Relaxed structures from a DFT study of Si on Ge's site at the intrinsic stacking fault on (111) in Ge (Fd-3m)

They can include metastable forms, forms that only their symmetry keeps from distorting, and reference structures, such as a clean host or a free molecule. Many lattices were held, and may come from another functional. Learned potentials proposed many of the starting structures, and made any amorphous part.

A periodic cell with the fault and a point defect at one site (191 Ge and 1 Si atoms), relaxed in r2SCAN:
192
Lattice="12.0491 -6.9566 0 0 13.9131 0 0 0 26.2725" pbc="T T T"
Ge 6.026 -3.478 2.439
Ge 10.042 -3.477 2.439
Ge 0 0 2.399
Ge 4.017 -0.001 2.44
Ge 8.033 0.001 2.439
Ge 2.007 3.479 2.439
Ge 6.023 3.478 2.44
Ge 10.04 3.478 2.44
Ge 0 6.958 2.439
Ge 4.015 6.956 2.439
Ge 8.033 6.955 2.439
Ge 2.01 10.434 2.44
Ge 2.005 -1.157 3.249
Ge 0 2.314 3.25
Ge 10.046 5.8 3.25
Ge 8.034 -4.638 3.258
Ge 6.026 -1.159 3.258
Ge 10.041 -1.159 3.258
Ge 4.015 2.319 3.259
Ge 8.032 2.319 3.259
Ge 2.008 5.798 3.258
Ge 6.024 5.798 3.258
Ge 0.001 9.277 3.258
Ge 4.018 9.275 3.259
Ge 8.034 -4.638 5.717
Ge 2.005 -1.157 5.712
Ge 6.025 -1.159 5.718
Ge 10.041 -1.159 5.718
Ge 0.001 2.314 5.712
Ge 4.016 2.319 5.719
Ge 8.033 2.319 5.718
Ge 2.008 5.797 5.718
Ge 6.024 5.797 5.718
Ge 10.046 5.799 5.712
Ge 0 9.276 5.718
Ge 4.017 9.275 5.718
Ge 10.042 -5.797 6.536
Ge 4.015 -2.317 6.532
Ge 8.034 -2.319 6.536
Ge 2.009 1.159 6.537
Ge 6.025 1.16 6.537
Ge 10.041 1.16 6.537
Ge 0 4.635 6.532
Ge 4.017 4.638 6.537
Ge 8.036 4.64 6.531
Ge 2.009 8.117 6.537
Ge 6.026 8.117 6.536
Ge 0.001 11.595 6.537
Ge 10.041 -5.798 8.994
Ge 4.014 -2.318 8.991
Ge 8.032 -2.318 8.993
Ge 2.007 1.159 8.995
Ge 6.024 1.16 8.995
Ge 10.04 1.16 8.994
Ge -0.001 4.636 8.991
Ge 4.015 4.638 8.994
Ge 8.034 4.639 8.991
Ge 2.007 8.116 8.994
Ge 6.024 8.116 8.993
Ge 0 11.595 8.995
Ge 6.024 -3.477 9.814
Ge 10.041 -3.478 9.816
Ge 0 0 9.818
Ge 4.017 0 9.817
Ge 8.033 0 9.816
Ge 2.008 3.479 9.817
Ge 6.026 3.48 9.815
Ge 10.041 3.479 9.817
Ge 0 6.956 9.815
Ge 4.017 6.957 9.816
Ge 8.033 6.957 9.816
Ge 2.009 10.435 9.817
Ge 6.024 -3.476 12.291
Ge 10.042 -3.477 12.293
Ge 0.001 0.001 12.295
Ge 4.017 0.001 12.294
Ge 8.033 0.002 12.293
Ge 2.008 3.479 12.294
Ge 6.026 3.48 12.292
Ge 10.042 3.48 12.294
Ge 0 6.957 12.292
Ge 4.017 6.958 12.293
Ge 8.033 6.958 12.293
Ge 2.009 10.436 12.294
Ge 10.04 -5.796 13.119
Ge 4.016 -2.318 13.121
Ge 8.032 -2.318 13.118
Ge 2.008 1.16 13.121
Ge 6.024 1.161 13.119
Ge 10.041 1.16 13.119
Ge -0.001 4.638 13.121
Ge 4.016 4.638 13.119
Ge 8.032 4.639 13.121
Ge 2.007 8.116 13.119
Ge 6.024 8.117 13.118
Ge 0 11.595 13.121
Ge 10.041 -5.796 15.596
Ge 4.016 -2.318 15.599
Ge 8.032 -2.318 15.595
Ge 2.008 1.161 15.598
Ge 6.024 1.161 15.596
Ge 10.041 1.161 15.596
Ge 0 4.639 15.598
Ge 4.016 4.639 15.596
Ge 8.032 4.639 15.598
Ge 2.008 8.117 15.596
Ge 6.024 8.118 15.595
Ge 0 11.596 15.598
Ge 6.026 -3.477 16.42
Ge 10.041 -3.476 16.419
Ge 0 0.002 16.419
Ge 4.017 0.002 16.42
Ge 8.033 0.002 16.418
Ge 2.009 3.48 16.42
Ge 6.025 3.479 16.421
Ge 10.041 3.48 16.42
Ge 0.001 6.959 16.421
Ge 4.017 6.958 16.418
Ge 8.033 6.959 16.418
Ge 2.009 10.436 16.42
Ge 6.025 -3.478 18.879
Ge 10.04 -3.478 18.876
Ge -0.001 0.001 18.877
Ge 4.015 0.001 18.878
Ge 8.032 0.001 18.876
Ge 2.007 3.479 18.878
Ge 6.022 3.478 18.879
Ge 10.04 3.479 18.878
Ge -0.001 6.959 18.879
Ge 4.016 6.957 18.876
Ge 8.032 6.958 18.876
Ge 2.007 10.436 18.878
Ge 8.035 -4.638 19.7
Ge 2.007 -1.158 19.696
Ge 6.024 -1.158 19.695
Ge 10.041 -1.158 19.695
Ge -0.001 2.32 19.695
Ge 4.014 2.319 19.701
Ge 8.032 2.32 19.696
Ge 2.008 5.799 19.696
Ge 6.024 5.798 19.695
Ge 10.04 5.798 19.694
Ge 0 9.279 19.7
Ge 4.016 9.276 19.695
Ge 8.036 -4.639 22.163
Ge 2.006 -1.158 22.155
Ge 6.023 -1.159 22.155
Ge 10.041 -1.159 22.155
Ge 0 2.318 22.155
Ge 4.011 2.317 22.163
Ge 8.032 2.32 22.155
Ge 2.007 5.797 22.155
Ge 6.024 5.797 22.155
Ge 10.041 5.798 22.154
Ge 0 9.281 22.162
Ge 4.016 9.276 22.155
Ge 10.047 -5.8 22.984
Ge 4.016 -2.318 22.975
Ge 8.033 -2.317 22.974
Ge 2.002 1.157 22.984
Ge 6.024 1.16 22.975
Ge 10.041 1.161 22.974
Ge 0 4.638 22.974
Ge 4.016 4.639 22.975
Ge 8.033 4.639 22.975
Ge 2.009 8.117 22.974
Ge 6.025 8.117 22.974
Ge 0 11.602 22.983
Ge 10.074 -5.817 25.448
Ge 4.016 -2.319 25.434
Ge 8.037 -2.322 25.432
Ge 1.975 1.141 25.449
Ge 6.018 1.158 25.434
Ge 10.042 1.166 25.433
Ge 0 4.639 25.434
Ge 4.011 4.634 25.433
Ge 8.031 4.637 25.434
Ge 2.007 8.122 25.433
Ge 6.03 8.115 25.433
Ge 0 11.632 25.448
Ge 6.026 -3.478 26.252
Ge 10.046 -3.486 26.252
Si -0.001 0 26.253
Ge 4.007 0 26.254
Ge 8.033 0.001 26.252
Ge 2.003 3.471 26.253
Ge 6.023 3.478 26.253
Ge 10.045 3.488 26.254
Ge 0 6.959 26.252
Ge 4.017 6.957 26.253
Ge 8.042 6.956 26.253
Ge 2.004 10.444 26.254
